Relaxed crystal structures

ZrFe6Al6 (Immm), relaxed in r2SCAN:
{"group": "Immm", "cell": {"a": 4.925, "b": 8.499, "c": 8.518}, "sites": [["Zr", "2a", 0, 0, 0], ["Fe", "4h", 0, 0.2604, 0.5], ["Fe", "8k", 0.25, 0.25, 0.25], ["Al", "4g", 0, 0.3351, 0], ["Al", "4i", 0, 0, 0.3442], ["Al", "4j", 0.5, 0, 0.1866]]}
